Relaxed structures: Cu(111) on HfO2(110) (polar orthorhombic hafnia structure)

The metal film is strained to fit the substrate, and the learned potential PET-MAD placed it. DFT then relaxed the substrate's upper half and the film's two nearest planes, with the rest of the film rigid.

The substrate's slab alone (36 Hf and 72 O atoms), relaxed in r2SCAN+rVV10:
108
Lattice="0 5.0449 0 -21.7447 0 0 0 0 28.6936" pbc="T T F"
O -16.951 1.201 5.5
O -9.702 1.201 5.5
O -2.454 1.201 5.5
O -21.344 3.395 5.515
O -14.096 3.395 5.515
O -6.848 3.395 5.515
O -16.857 3.814 5.671
O -9.609 3.814 5.671
O -2.361 3.814 5.671
Hf -18.535 0.007 5.947
Hf -11.287 0.007 5.947
Hf -4.039 0.007 5.947
O -20.44 0.827 6.04
O -13.192 0.827 6.04
O -5.944 0.827 6.04
Hf -15.202 4.971 5.973
Hf -7.954 4.971 5.973
Hf -0.706 4.971 5.973
O -18.938 3.233 6.796
O -11.689 3.233 6.796
O -4.441 3.233 6.796
Hf -20.783 2.542 7.247
Hf -16.981 2.509 7.228
Hf -13.534 2.542 7.247
Hf -9.733 2.509 7.228
Hf -6.286 2.542 7.247
Hf -2.484 2.509 7.228
O -15.292 1.267 7.597
O -8.044 1.267 7.597
O -0.796 1.267 7.597
O -18.128 0.718 7.706
O -10.879 0.718 7.706
O -3.631 0.718 7.706
O -15.253 3.81 7.702
O -8.005 3.81 7.702
O -0.757 3.81 7.702
O -20.394 1.255 9.059
O -13.146 1.255 9.059
O -5.897 1.255 9.059
O -17.579 3.217 9.101
O -10.331 3.217 9.101
O -3.083 3.217 9.101
O -20.307 3.787 9.154
O -13.059 3.787 9.154
O -5.811 3.787 9.154
Hf -14.859 0.016 9.394
Hf -7.611 0.016 9.394
Hf -0.362 0.016 9.394
Hf -18.649 5.023 9.566
Hf -11.4 5.023 9.566
Hf -4.152 5.023 9.566
O -16.68 0.693 9.977
O -9.432 0.693 9.977
O -2.184 0.693 9.977
O -15.174 3.215 10.413
O -7.925 3.215 10.413
O -0.677 3.215 10.413
Hf -20.461 2.501 10.815
Hf -13.213 2.501 10.815
Hf -5.964 2.501 10.815
Hf -17.003 2.54 10.987
Hf -9.755 2.54 10.987
Hf -2.507 2.54 10.987
O -18.804 1.265 11.227
O -11.555 1.265 11.227
O -4.307 1.265 11.227
O -21.532 0.695 11.28
O -14.283 0.695 11.28
O -7.035 0.695 11.28
O -18.717 3.778 11.321
O -11.469 3.778 11.321
O -4.221 3.778 11.321
O -16.609 1.289 12.678
O -9.361 1.289 12.678
O -2.113 1.289 12.678
O -20.98 3.242 12.676
O -13.732 3.242 12.676
O -6.484 3.242 12.676
O -16.57 3.791 12.784
O -9.322 3.791 12.784
O -2.074 3.791 12.784
Hf -18.327 0.022 13.134
Hf -11.079 0.022 13.134
Hf -3.831 0.022 13.134
Hf -14.88 5.033 13.153
Hf -7.632 5.033 13.153
Hf -0.384 5.033 13.153
O -20.172 0.713 13.584
O -12.924 0.713 13.584
O -5.676 0.713 13.584
O -18.669 3.352 14.342
O -11.421 3.352 14.342
O -4.173 3.352 14.342
Hf -20.574 2.53 14.434
Hf -16.66 2.451 14.407
Hf -13.326 2.53 14.434
Hf -9.412 2.451 14.407
Hf -6.078 2.53 14.434
Hf -2.164 2.451 14.407
O -15.005 1.293 14.709
O -7.757 1.293 14.709
O -0.508 1.293 14.709
O -17.767 0.875 14.865
O -10.518 0.875 14.865
O -3.27 0.875 14.865
O -14.912 3.726 14.882
O -7.664 3.726 14.882
O -0.415 3.726 14.882

The strained film alone (80 Cu atoms), relaxed in r2SCAN+rVV10:
80
Lattice="0 5.0449 0 -21.7447 0 0 0 0 28.6936" pbc="T T F"
Cu -21.288 0.86 17.118
Cu -16.939 0.86 17.118
Cu -12.59 0.86 17.118
Cu -8.241 0.86 17.118
Cu -3.892 0.86 17.118
Cu -19.113 2.121 17.118
Cu -14.764 2.121 17.118
Cu -10.415 2.121 17.118
Cu -6.066 2.121 17.118
Cu -1.717 2.121 17.118
Cu -21.288 3.383 17.118
Cu -16.939 3.382 17.118
Cu -12.59 3.382 17.118
Cu -8.241 3.382 17.118
Cu -3.892 3.382 17.118
Cu -19.113 4.644 17.118
Cu -14.764 4.644 17.118
Cu -10.415 4.644 17.118
Cu -6.066 4.644 17.118
Cu -1.717 4.644 17.118
Cu -19.842 0.86 19.149
Cu -15.493 0.86 19.149
Cu -11.144 0.86 19.149
Cu -6.795 0.86 19.149
Cu -2.446 0.86 19.149
Cu -17.667 2.121 19.149
Cu -13.318 2.121 19.149
Cu -8.969 2.121 19.149
Cu -4.62 2.121 19.149
Cu -0.272 2.121 19.149
Cu -19.842 3.383 19.149
Cu -15.493 3.383 19.149
Cu -11.144 3.383 19.149
Cu -6.795 3.383 19.149
Cu -2.446 3.383 19.149
Cu -17.667 4.644 19.149
Cu -13.318 4.644 19.149
Cu -8.969 4.644 19.149
Cu -4.62 4.644 19.149
Cu -0.272 4.644 19.149
Cu -18.422 0.861 21.183
Cu -14.073 0.861 21.183
Cu -9.724 0.861 21.183
Cu -5.375 0.861 21.183
Cu -1.026 0.861 21.183
Cu -20.596 2.122 21.183
Cu -16.247 2.122 21.183
Cu -11.898 2.122 21.183
Cu -7.55 2.122 21.183
Cu -3.201 2.122 21.183
Cu -18.422 3.383 21.183
Cu -14.073 3.383 21.183
Cu -9.724 3.383 21.183
Cu -5.375 3.383 21.183
Cu -1.026 3.383 21.183
Cu -20.596 4.644 21.183
Cu -16.247 4.644 21.183
Cu -11.898 4.644 21.183
Cu -7.55 4.644 21.183
Cu -3.201 4.644 21.183
Cu -21.321 0.861 23.239
Cu -16.972 0.861 23.239
Cu -12.623 0.861 23.239
Cu -8.274 0.861 23.239
Cu -3.925 0.861 23.239
Cu -19.147 2.122 23.239
Cu -14.798 2.122 23.239
Cu -10.449 2.122 23.239
Cu -6.1 2.122 23.239
Cu -1.751 2.122 23.239
Cu -21.321 3.383 23.239
Cu -16.972 3.383 23.239
Cu -12.623 3.383 23.239
Cu -8.274 3.383 23.239
Cu -3.925 3.383 23.239
Cu -19.147 4.644 23.239
Cu -14.798 4.644 23.239
Cu -10.449 4.644 23.239
Cu -6.1 4.644 23.239
Cu -1.751 4.644 23.239
